Relaxed structures from a DFT study of interstitial H at the 1/2⟨110⟩ edge dislocation in Ni (Fm-3m)

They can include metastable forms and reference structures, such as a clean host or a free molecule. Learned potentials proposed many of the starting structures, and made any amorphous part.

The defect in the dipole's cell (HNi744, net moment 477.7 μB), relaxed in RPBE with the first 502 atoms held:
745
Lattice="39.1815 0 0 0.065 24.6281 2.177 0 0 8.7077" pbc="T T T"
Ni 5.108 1.244 0.644
Ni 7.734 1.296 0.631
Ni 10.379 1.299 0.629
Ni 13.014 1.258 0.639
Ni 28.683 6.847 0.636
Ni 23.668 6.92 0.636
Ni 26.174 6.865 0.636
Ni 31.193 6.863 0.636
Ni 33.701 6.915 0.635
Ni 21.172 7.009 0.636
Ni 36.202 7.001 0.634
Ni 18.698 7.128 0.649
Ni 38.684 7.111 0.64
Ni 36.464 0.9 0.699
Ni 39.068 1.021 0.682
Ni 2.495 1.144 0.663
Ni 15.633 1.165 0.658
Ni 1.95 7.242 0.672
Ni 16.267 7.271 0.694
Ni 4.35 7.377 0.751
Ni 13.881 7.39 0.792
Ni 6.726 7.414 0.866
Ni 9.112 7.386 0.933
Ni 11.504 7.396 0.901
Ni 17.029 3.124 1.344
Ni 3.725 3.226 1.322
Ni 14.4 3.247 1.309
Ni 6.372 3.305 1.284
Ni 9.052 3.316 1.261
Ni 11.738 3.307 1.273
Ni 32.53 2.794 1.404
Ni 35.106 2.874 1.392
Ni 19.637 2.994 1.37
Ni 37.691 2.981 1.375
Ni 1.107 3.103 1.352
Ni 24.971 8.947 1.364
Ni 27.45 8.913 1.356
Ni 29.931 8.911 1.356
Ni 32.411 8.943 1.363
Ni 22.498 9.021 1.375
Ni 34.887 9.013 1.372
Ni 20.04 9.131 1.393
Ni 37.35 9.117 1.386
Ni 0.614 9.246 1.412
Ni 17.6 9.268 1.424
Ni 3.046 9.382 1.454
Ni 15.171 9.404 1.471
Ni 5.475 9.473 1.51
Ni 12.743 9.474 1.529
Ni 37.196 15.342 1.452
Ni 0.458 15.472 1.48
Ni 2.919 15.581 1.495
Ni 15.308 15.595 1.495
Ni 5.393 15.655 1.505
Ni 7.874 15.692 1.512
Ni 10.355 15.694 1.513
Ni 12.835 15.663 1.506
Ni 7.901 9.487 1.557
Ni 10.321 9.48 1.565
Ni 7.706 5.32 1.839
Ni 10.4 5.315 1.826
Ni 4.979 5.29 1.928
Ni 13.115 5.297 1.888
Ni 18.449 5.08 2.047
Ni 2.304 5.186 2.016
Ni 15.824 5.208 1.991
Ni 28.675 4.793 2.104
Ni 31.219 4.811 2.102
Ni 23.583 4.872 2.093
Ni 33.765 4.868 2.095
Ni 21.026 4.964 2.076
Ni 36.318 4.956 2.081
Ni 38.884 5.065 2.058
Ni 31.156 10.986 2.083
Ni 33.618 11.035 2.101
Ni 36.073 11.129 2.122
Ni 38.519 11.255 2.146
Ni 6.521 23.87 2.143
Ni 9.123 23.899 2.14
Ni 11.729 23.88 2.143
Ni 18.88 11.273 2.152
Ni 1.777 11.389 2.175
Ni 16.441 11.41 2.183
Ni 4.22 11.498 2.208
Ni 13.998 11.509 2.219
Ni 6.668 11.551 2.242
Ni 35.863 17.345 2.189
Ni 38.304 17.478 2.225
Ni 1.602 17.592 2.234
Ni 4.101 17.68 2.233
Ni 6.608 17.737 2.232
Ni 11.627 17.743 2.233
Ni 14.134 17.693 2.233
Ni 9.118 17.758 2.233
Ni 35.293 23.446 2.207
Ni 37.903 23.568 2.189
Ni 1.325 23.69 2.171
Ni 3.924 23.797 2.155
Ni 14.329 23.814 2.152
Ni 9.111 11.559 2.261
Ni 11.552 11.55 2.251
Ni 1.19 1.083 2.85
Ni 16.941 1.103 2.846
Ni 3.801 1.199 2.83
Ni 14.324 1.217 2.825
Ni 6.419 1.277 2.813
Ni 9.055 1.302 2.806
Ni 11.7 1.285 2.81
Ni 29.938 6.85 2.813
Ni 24.92 6.888 2.813
Ni 27.428 6.852 2.813
Ni 32.447 6.885 2.813
Ni 22.418 6.961 2.812
Ni 34.953 6.954 2.812
Ni 19.931 7.065 2.817
Ni 37.446 7.053 2.812
Ni 0.732 7.174 2.829
Ni 17.476 7.196 2.843
Ni 34.812 13.142 2.85
Ni 35.164 0.845 2.885
Ni 37.765 0.959 2.868
Ni 3.156 7.313 2.882
Ni 15.07 7.342 2.914
Ni 37.253 13.266 2.881
Ni 0.512 13.399 2.909
Ni 17.709 13.417 2.911
Ni 2.961 13.516 2.931
Ni 15.26 13.531 2.935
Ni 5.305 19.762 2.947
Ni 7.85 19.805 2.942
Ni 10.393 19.809 2.942
Ni 12.938 19.773 2.947
Ni 5.539 7.412 2.986
Ni 12.693 7.405 3.028
Ni 5.42 13.593 2.951
Ni 7.882 13.627 2.967
Ni 10.342 13.628 2.97
Ni 12.802 13.6 2.956
Ni 36.792 19.465 3.01
Ni 0.195 19.583 2.977
Ni 2.755 19.685 2.958
Ni 15.489 19.701 2.958
Ni 7.917 7.398 3.088
Ni 10.31 7.385 3.107
Ni 7.709 3.316 3.446
Ni 10.396 3.313 3.439
Ni 38.988 3.041 3.541
Ni 18.335 3.058 3.535
Ni 2.413 3.166 3.515
Ni 15.718 3.189 3.505
Ni 5.044 3.275 3.48
Ni 13.074 3.287 3.467
Ni 26.21 8.926 3.536
Ni 28.69 8.908 3.532
Ni 31.171 8.923 3.536
Ni 23.733 8.979 3.546
Ni 33.65 8.973 3.544
Ni 33.817 2.83 3.576
Ni 36.397 2.925 3.561
Ni 21.267 9.072 3.56
Ni 36.121 9.061 3.555
Ni 18.818 9.197 3.583
Ni 38.576 9.179 3.574
Ni 1.832 9.315 3.608
Ni 16.385 9.34 3.623
Ni 35.98 15.273 3.609
Ni 38.416 15.409 3.645
Ni 3.975 21.765 3.647
Ni 6.55 21.832 3.638
Ni 11.697 21.841 3.638
Ni 14.274 21.78 3.647
Ni 9.123 21.859 3.636
Ni 4.26 9.437 3.658
Ni 13.957 9.45 3.677
Ni 6.689 9.487 3.714
Ni 9.111 9.482 3.743
Ni 11.531 9.481 3.729
Ni 1.686 15.53 3.666
Ni 16.54 15.546 3.665
Ni 4.155 15.623 3.677
Ni 14.072 15.634 3.678
Ni 6.633 15.678 3.686
Ni 9.115 15.697 3.69
Ni 11.595 15.683 3.687
Ni 37.983 21.548 3.684
Ni 1.394 21.666 3.663
Ni 9.055 5.318 4.001
Ni 11.751 5.312 4.023
Ni 6.346 5.315 4.052
Ni 14.48 5.262 4.12
Ni 19.742 5.019 4.241
Ni 37.598 5.008 4.248
Ni 0.997 5.125 4.218
Ni 17.145 5.144 4.201
Ni 3.63 5.245 4.156
Ni 29.947 4.797 4.28
Ni 32.491 4.835 4.277
Ni 22.306 4.915 4.263
Ni 35.04 4.909 4.266
Ni 32.387 11.005 4.269
Ni 34.847 11.077 4.288
Ni 20.1 11.204 4.315
Ni 37.297 11.19 4.31
Ni 0.557 11.322 4.337
Ni 17.661 11.343 4.344
Ni 2.625 23.747 4.339
Ni 5.222 23.839 4.325
Ni 15.63 23.765 4.337
Ni 7.821 23.89 4.318
Ni 10.426 23.895 4.318
Ni 13.029 23.852 4.323
Ni 2.998 11.449 4.368
Ni 5.444 11.532 4.402
Ni 12.774 11.536 4.413
Ni 15.22 11.467 4.377
Ni 7.89 11.559 4.431
Ni 10.331 11.557 4.436
Ni 37.078 17.414 4.389
Ni 0.359 17.538 4.409
Ni 2.849 17.64 4.411
Ni 5.354 17.713 4.409
Ni 12.881 17.723 4.41
Ni 15.385 17.654 4.41
Ni 7.863 17.752 4.409
Ni 10.373 17.755 4.41
Ni 36.598 23.506 4.375
Ni 39.206 23.63 4.357
Ni 39.068 1.021 5.036
Ni 2.495 1.144 5.017
Ni 5.109 1.244 4.998
Ni 15.633 1.165 5.012
Ni 7.734 1.296 4.985
Ni 10.379 1.299 4.983
Ni 13.014 1.258 4.993
Ni 28.683 6.847 4.99
Ni 23.668 6.92 4.989
Ni 26.174 6.865 4.99
Ni 31.193 6.863 4.99
Ni 33.701 6.915 4.989
Ni 21.172 7.009 4.99
Ni 36.202 7.001 4.988
Ni 18.698 7.128 5.003
Ni 38.684 7.111 4.994
Ni 1.95 7.242 5.026
Ni 16.267 7.271 5.048
Ni 36.033 13.2 5.043
Ni 36.464 0.9 5.053
Ni 4.35 7.376 5.105
Ni 13.881 7.39 5.146
Ni 38.473 13.333 5.073
Ni 1.735 13.461 5.097
Ni 16.486 13.479 5.1
Ni 4.189 13.56 5.118
Ni 6.651 13.615 5.137
Ni 9.112 13.63 5.148
Ni 11.572 13.618 5.142
Ni 14.032 13.571 5.123
Ni 1.477 19.636 5.143
Ni 4.031 19.727 5.128
Ni 14.212 19.741 5.128
Ni 6.578 19.788 5.12
Ni 9.122 19.812 5.119
Ni 11.665 19.796 5.121
Ni 6.726 7.414 5.22
Ni 38.089 19.525 5.168
Ni 9.112 7.386 5.287
Ni 11.504 7.395 5.255
Ni 6.372 3.305 5.638
Ni 9.051 3.316 5.615
Ni 11.738 3.307 5.626
Ni 35.106 2.874 5.746
Ni 19.637 2.994 5.724
Ni 37.691 2.981 5.728
Ni 1.107 3.103 5.706
Ni 17.029 3.124 5.698
Ni 3.725 3.226 5.675
Ni 14.4 3.247 5.663
Ni 24.971 8.947 5.717
Ni 27.45 8.913 5.71
Ni 29.931 8.911 5.71
Ni 32.411 8.943 5.716
Ni 22.498 9.021 5.729
Ni 34.887 9.013 5.726
Ni 20.04 9.131 5.746
Ni 37.35 9.117 5.739
Ni 32.53 2.794 5.758
Ni 0.614 9.246 5.765
Ni 17.6 9.268 5.778
Ni 3.046 9.382 5.808
Ni 15.171 9.404 5.825
Ni 37.196 15.342 5.806
Ni 0.458 15.472 5.834
Ni 2.919 15.581 5.849
Ni 15.308 15.595 5.849
Ni 0.1 21.609 5.85
Ni 2.686 21.719 5.832
Ni 15.564 21.736 5.831
Ni 5.263 21.803 5.819
Ni 12.985 21.815 5.818
Ni 7.837 21.851 5.813
Ni 10.41 21.855 5.814
Ni 5.475 9.473 5.864
Ni 7.901 9.487 5.911
Ni 10.321 9.48 5.919
Ni 12.743 9.474 5.883
Ni 5.393 15.655 5.858
Ni 7.874 15.692 5.866
Ni 10.355 15.694 5.867
Ni 12.835 15.663 5.86
Ni 36.681 21.485 5.874
Ni 7.706 5.32 6.193
Ni 10.4 5.315 6.18
Ni 13.115 5.297 6.241
Ni 15.824 5.208 6.345
Ni 4.98 5.29 6.282
Ni 23.583 4.872 6.447
Ni 33.765 4.868 6.449
Ni 21.026 4.964 6.43
Ni 36.318 4.956 6.435
Ni 18.449 5.08 6.401
Ni 38.884 5.065 6.412
Ni 2.304 5.186 6.37
Ni 31.156 10.986 6.437
Ni 28.675 4.793 6.458
Ni 31.219 4.811 6.456
Ni 33.618 11.035 6.455
Ni 36.073 11.129 6.476
Ni 18.88 11.273 6.506
Ni 38.519 11.255 6.5
Ni 1.777 11.389 6.529
Ni 16.441 11.41 6.537
Ni 35.863 17.345 6.543
Ni 37.903 23.568 6.542
Ni 1.325 23.69 6.525
Ni 3.924 23.797 6.508
Ni 14.329 23.814 6.506
Ni 6.521 23.87 6.497
Ni 9.123 23.899 6.494
Ni 11.729 23.88 6.496
Ni 4.22 11.498 6.562
Ni 13.998 11.509 6.572
Ni 6.668 11.551 6.596
Ni 9.111 11.559 6.614
Ni 11.552 11.55 6.605
Ni 38.304 17.478 6.579
Ni 1.602 17.592 6.588
Ni 4.101 17.68 6.587
Ni 6.608 17.737 6.586
Ni 11.627 17.743 6.587
Ni 14.134 17.693 6.587
Ni 9.118 17.758 6.587
Ni 35.293 23.446 6.561
Ni 35.164 0.845 7.239
Ni 37.765 0.959 7.222
Ni 1.19 1.083 7.204
Ni 16.941 1.103 7.2
Ni 3.801 1.199 7.184
Ni 14.324 1.217 7.179
Ni 6.419 1.277 7.167
Ni 9.056 1.302 7.16
Ni 11.699 1.285 7.164
Ni 29.938 6.85 7.167
Ni 24.92 6.888 7.167
Ni 27.428 6.852 7.167
Ni 32.447 6.885 7.167
Ni 22.418 6.961 7.166
Ni 34.953 6.954 7.166
Ni 19.931 7.065 7.171
Ni 37.446 7.053 7.167
Ni 0.732 7.174 7.183
Ni 17.476 7.196 7.197
Ni 3.156 7.313 7.236
Ni 34.812 13.142 7.204
Ni 37.253 13.266 7.235
Ni 15.07 7.342 7.268
Ni 5.539 7.412 7.34
Ni 0.512 13.399 7.263
Ni 17.709 13.417 7.265
Ni 2.961 13.516 7.285
Ni 15.26 13.531 7.289
Ni 5.42 13.593 7.305
Ni 7.882 13.627 7.321
Ni 10.342 13.628 7.324
Ni 12.802 13.6 7.31
Ni 0.195 19.583 7.331
Ni 2.755 19.685 7.312
Ni 15.489 19.701 7.312
Ni 5.305 19.762 7.3
Ni 7.85 19.805 7.296
Ni 10.393 19.809 7.296
Ni 12.938 19.773 7.301
Ni 7.917 7.398 7.442
Ni 12.694 7.405 7.382
Ni 36.792 19.465 7.364
Ni 10.31 7.385 7.461
Ni 5.044 3.275 7.834
Ni 7.709 3.316 7.8
Ni 10.396 3.314 7.793
Ni 13.074 3.287 7.821
Ni 33.817 2.83 7.93
Ni 36.397 2.925 7.915
Ni 38.988 3.041 7.895
Ni 18.335 3.058 7.889
Ni 2.413 3.167 7.869
Ni 15.718 3.19 7.859
Ni 26.21 8.926 7.89
Ni 28.69 8.908 7.886
Ni 31.171 8.923 7.89
Ni 23.733 8.979 7.9
Ni 33.65 8.973 7.898
Ni 21.267 9.072 7.914
Ni 36.121 9.061 7.909
Ni 18.818 9.197 7.937
Ni 38.576 9.179 7.928
Ni 1.832 9.315 7.962
Ni 16.385 9.34 7.977
Ni 4.26 9.437 8.012
Ni 13.957 9.45 8.031
Ni 35.98 15.273 7.963
Ni 38.416 15.409 7.999
Ni 1.686 15.53 8.02
Ni 16.54 15.546 8.019
Ni 4.155 15.623 8.031
Ni 14.072 15.634 8.032
Ni 6.633 15.678 8.04
Ni 9.115 15.697 8.045
Ni 11.595 15.683 8.042
Ni 37.984 21.548 8.038
Ni 1.394 21.666 8.017
Ni 3.975 21.765 8.001
Ni 6.55 21.832 7.992
Ni 11.697 21.841 7.992
Ni 14.274 21.78 8.001
Ni 9.123 21.859 7.99
Ni 6.689 9.487 8.068
Ni 9.111 9.482 8.098
Ni 11.531 9.481 8.083
Ni 6.346 5.315 8.406
Ni 9.054 5.318 8.355
Ni 11.751 5.312 8.377
Ni 3.63 5.245 8.51
Ni 14.48 5.262 8.474
Ni 29.947 4.797 8.635
Ni 32.491 4.835 8.631
Ni 22.306 4.915 8.617
Ni 35.04 4.909 8.62
Ni 19.742 5.019 8.595
Ni 37.598 5.008 8.602
Ni 0.997 5.125 8.572
Ni 17.145 5.144 8.556
Ni 32.387 11.005 8.623
Ni 34.847 11.077 8.642
Ni 20.1 11.204 8.669
Ni 37.297 11.19 8.664
Ni 0.557 11.322 8.691
Ni 17.661 11.343 8.698
Ni 2.998 11.449 8.722
Ni 15.22 11.467 8.731
Ni 37.078 17.414 8.743
Ni 36.598 23.506 8.729
Ni 39.206 23.63 8.711
Ni 2.625 23.747 8.694
Ni 5.222 23.839 8.679
Ni 15.63 23.765 8.691
Ni 7.821 23.89 8.672
Ni 10.426 23.895 8.672
Ni 13.029 23.852 8.677
Ni 5.444 11.532 8.757
Ni 12.774 11.536 8.767
Ni 7.89 11.559 8.785
Ni 10.331 11.557 8.79
Ni 0.359 17.538 8.763
Ni 2.85 17.64 8.765
Ni 5.354 17.713 8.763
Ni 12.881 17.723 8.764
Ni 15.385 17.654 8.764
Ni 7.863 17.752 8.763
Ni 10.373 17.755 8.764
Ni 36.033 13.2 9.397
Ni 38.473 13.333 9.427
Ni 1.735 13.461 9.452
Ni 16.486 13.479 9.454
Ni 4.189 13.56 9.472
Ni 6.651 13.615 9.491
Ni 9.112 13.63 9.502
Ni 11.572 13.618 9.496
Ni 14.032 13.571 9.477
Ni 38.089 19.525 9.522
Ni 1.477 19.636 9.497
Ni 4.031 19.727 9.482
Ni 14.212 19.741 9.482
Ni 6.578 19.788 9.475
Ni 9.121 19.812 9.473
Ni 11.665 19.796 9.475
Ni 36.681 21.485 10.228
Ni 0.1 21.609 10.204
Ni 2.686 21.719 10.186
Ni 15.564 21.736 10.185
Ni 5.263 21.803 10.173
Ni 12.985 21.815 10.173
Ni 7.837 21.851 10.168
Ni 10.41 21.855 10.168
Ni 26.059 0.728 0.72
Ni 28.662 0.704 0.724
Ni 31.269 0.731 0.725
Ni 23.459 0.803 0.71
Ni 33.866 0.797 0.715
Ni 20.855 0.915 0.696
Ni 18.246 1.041 0.679
Ni 24.807 2.796 1.401
Ni 27.381 2.751 1.407
Ni 29.954 2.751 1.408
Ni 22.227 2.882 1.388
Ni 25.071 15.126 1.354
Ni 32.338 15.125 1.353
Ni 22.642 15.217 1.409
Ni 34.766 15.208 1.408
Ni 20.213 15.358 1.452
Ni 17.769 15.489 1.479
Ni 28.713 17.21 1.944
Ni 26.327 17.179 1.992
Ni 31.096 17.19 1.995
Ni 26.131 4.813 2.101
Ni 23.774 11.041 2.104
Ni 26.234 10.988 2.085
Ni 28.695 10.972 2.075
Ni 21.322 11.141 2.126
Ni 23.947 17.21 2.113
Ni 33.469 17.216 2.105
Ni 21.553 17.36 2.188
Ni 19.11 17.494 2.223
Ni 16.632 17.607 2.232
Ni 27.402 23.301 2.23
Ni 30.055 23.312 2.236
Ni 24.766 23.353 2.219
Ni 32.681 23.354 2.226
Ni 22.144 23.464 2.204
Ni 19.533 23.588 2.187
Ni 16.928 23.711 2.169
Ni 27.479 13.044 2.79
Ni 29.92 13.043 2.79
Ni 25.034 13.069 2.818
Ni 32.366 13.066 2.816
Ni 27.36 0.709 2.9
Ni 29.966 0.711 2.902
Ni 24.759 0.76 2.893
Ni 32.568 0.758 2.898
Ni 22.158 0.855 2.88
Ni 19.552 0.976 2.865
Ni 22.588 13.151 2.852
Ni 20.15 13.281 2.884
Ni 20.62 19.482 3.005
Ni 18.043 19.6 2.975
Ni 34.153 19.348 3.077
Ni 23.255 19.355 3.077
Ni 26.028 19.27 3.246
Ni 28.75 19.285 3.232
Ni 31.44 19.288 3.18
Ni 26.284 15.116 3.506
Ni 28.704 15.118 3.482
Ni 31.124 15.114 3.504
Ni 28.668 2.745 3.584
Ni 23.518 2.835 3.572
Ni 26.095 2.768 3.582
Ni 31.242 2.767 3.583
Ni 20.934 2.936 3.557
Ni 23.855 15.158 3.561
Ni 33.552 15.156 3.558
Ni 21.428 15.286 3.609
Ni 18.993 15.425 3.645
Ni 24.69 21.325 3.745
Ni 32.744 21.323 3.746
Ni 22.051 21.438 3.706
Ni 35.375 21.424 3.711
Ni 19.443 21.567 3.683
Ni 16.853 21.685 3.662
Ni 27.393 21.291 3.779
Ni 30.081 21.291 3.778
Ni 27.512 17.215 4.131
Ni 29.905 17.204 4.133
Ni 25.13 17.182 4.229
Ni 32.282 17.188 4.225
Ni 24.858 4.838 4.275
Ni 27.403 4.797 4.28
Ni 25.004 11.009 4.271
Ni 27.465 10.977 4.255
Ni 29.925 10.975 4.254
Ni 22.547 11.086 4.292
Ni 22.754 17.283 4.332
Ni 34.661 17.275 4.331
Ni 20.336 17.429 4.387
Ni 17.874 17.553 4.406
Ni 26.083 23.319 4.401
Ni 28.73 23.303 4.411
Ni 31.37 23.325 4.41
Ni 23.457 23.402 4.386
Ni 33.987 23.395 4.394
Ni 20.84 23.523 4.372
Ni 18.231 23.65 4.355
Ni 20.856 0.913 5.049
Ni 18.247 1.04 5.032
Ni 28.7 13.042 4.963
Ni 31.143 13.049 4.977
Ni 23.811 13.102 5.013
Ni 26.257 13.053 4.978
Ni 33.589 13.096 5.01
Ni 21.369 13.213 5.045
Ni 26.059 0.728 5.074
Ni 28.663 0.703 5.078
Ni 31.268 0.729 5.078
Ni 23.459 0.803 5.064
Ni 33.866 0.797 5.069
Ni 18.93 13.35 5.075
Ni 16.763 19.653 5.142
Ni 21.927 19.417 5.201
Ni 35.482 19.404 5.214
Ni 19.327 19.542 5.163
Ni 24.626 19.309 5.315
Ni 32.801 19.307 5.306
Ni 27.388 19.286 5.407
Ni 30.086 19.283 5.387
Ni 22.227 2.882 5.742
Ni 25.07 15.128 5.71
Ni 27.495 15.118 5.664
Ni 29.914 15.115 5.664
Ni 32.338 15.126 5.707
Ni 24.807 2.796 5.755
Ni 27.381 2.75 5.761
Ni 29.954 2.75 5.761
Ni 22.642 15.217 5.764
Ni 34.766 15.208 5.762
Ni 20.213 15.357 5.806
Ni 17.769 15.489 5.833
Ni 18.147 21.628 5.849
Ni 26.033 21.291 5.933
Ni 31.415 21.297 5.941
Ni 23.366 21.375 5.892
Ni 34.062 21.366 5.905
Ni 20.746 21.503 5.869
Ni 28.735 21.287 5.954
Ni 26.32 17.198 6.344
Ni 28.709 17.212 6.292
Ni 31.094 17.191 6.348
Ni 26.234 10.988 6.438
Ni 28.695 10.972 6.429
Ni 26.131 4.813 6.455
Ni 23.774 11.041 6.458
Ni 21.322 11.141 6.48
Ni 23.945 17.221 6.461
Ni 33.468 17.217 6.459
Ni 21.551 17.359 6.542
Ni 19.535 23.586 6.54
Ni 16.929 23.71 6.523
Ni 19.109 17.493 6.577
Ni 16.631 17.607 6.586
Ni 27.401 23.303 6.583
Ni 30.051 23.307 6.589
Ni 24.769 23.354 6.569
Ni 32.68 23.353 6.58
Ni 22.149 23.459 6.556
Ni 27.48 13.042 7.144
Ni 29.921 13.042 7.144
Ni 24.759 0.759 7.247
Ni 22.158 0.856 7.234
Ni 19.552 0.976 7.218
Ni 25.034 13.069 7.172
Ni 32.366 13.066 7.17
Ni 22.588 13.152 7.207
Ni 20.15 13.282 7.238
Ni 27.359 0.708 7.253
Ni 29.966 0.711 7.255
Ni 32.567 0.758 7.251
Ni 18.042 19.6 7.328
Ni 34.153 19.348 7.43
Ni 23.228 19.359 7.395
Ni 20.614 19.481 7.354
Ni 26.005 19.289 7.54
Ni 31.441 19.287 7.531
Ni 28.746 19.283 7.565
Ni 28.706 15.115 7.834
Ni 28.668 2.744 7.938
Ni 23.518 2.835 7.926
Ni 26.095 2.768 7.936
Ni 31.241 2.767 7.937
Ni 20.934 2.936 7.91
Ni 26.285 15.112 7.857
Ni 31.125 15.115 7.858
Ni 23.855 15.162 7.914
Ni 33.552 15.156 7.912
Ni 21.429 15.29 7.964
Ni 18.993 15.425 7.999
Ni 19.443 21.567 8.036
Ni 16.853 21.685 8.016
Ni 24.681 21.326 8.076
Ni 27.388 21.287 8.115
Ni 30.076 21.288 8.129
Ni 32.743 21.322 8.1
Ni 22.051 21.44 8.059
Ni 35.375 21.424 8.065
Ni 27.513 17.2 8.476
Ni 29.903 17.207 8.487
Ni 24.858 4.838 8.628
Ni 27.403 4.798 8.634
Ni 25.004 11.008 8.625
Ni 27.465 10.976 8.609
Ni 29.926 10.975 8.608
Ni 22.546 11.086 8.646
Ni 25.14 17.178 8.574
Ni 32.281 17.188 8.579
Ni 22.76 17.296 8.688
Ni 34.66 17.275 8.684
Ni 20.336 17.429 8.741
Ni 23.457 23.402 8.742
Ni 33.987 23.395 8.748
Ni 20.84 23.523 8.725
Ni 18.231 23.65 8.708
Ni 17.874 17.553 8.76
Ni 26.08 23.318 8.753
Ni 28.726 23.3 8.765
Ni 31.368 23.323 8.762
Ni 28.7 13.041 9.317
Ni 31.143 13.049 9.331
Ni 26.258 13.05 9.332
Ni 23.811 13.102 9.366
Ni 33.589 13.096 9.364
Ni 21.369 13.214 9.399
Ni 18.93 13.35 9.429
Ni 19.322 19.543 9.517
Ni 16.762 19.653 9.496
Ni 24.469 19.288 9.584
Ni 21.901 19.421 9.557
Ni 35.483 19.404 9.567
Ni 27.484 19.274 9.729
Ni 30.098 19.285 9.74
Ni 32.802 19.307 9.66
Ni 27.496 15.114 10.016
Ni 29.915 15.114 10.018
Ni 20.74 21.506 10.225
Ni 18.146 21.629 10.203
H 25.95 19.614 10.313
Ni 26.025 21.313 10.277
Ni 28.75 21.298 10.314
Ni 31.418 21.3 10.295
Ni 23.352 21.386 10.257
Ni 34.063 21.367 10.259
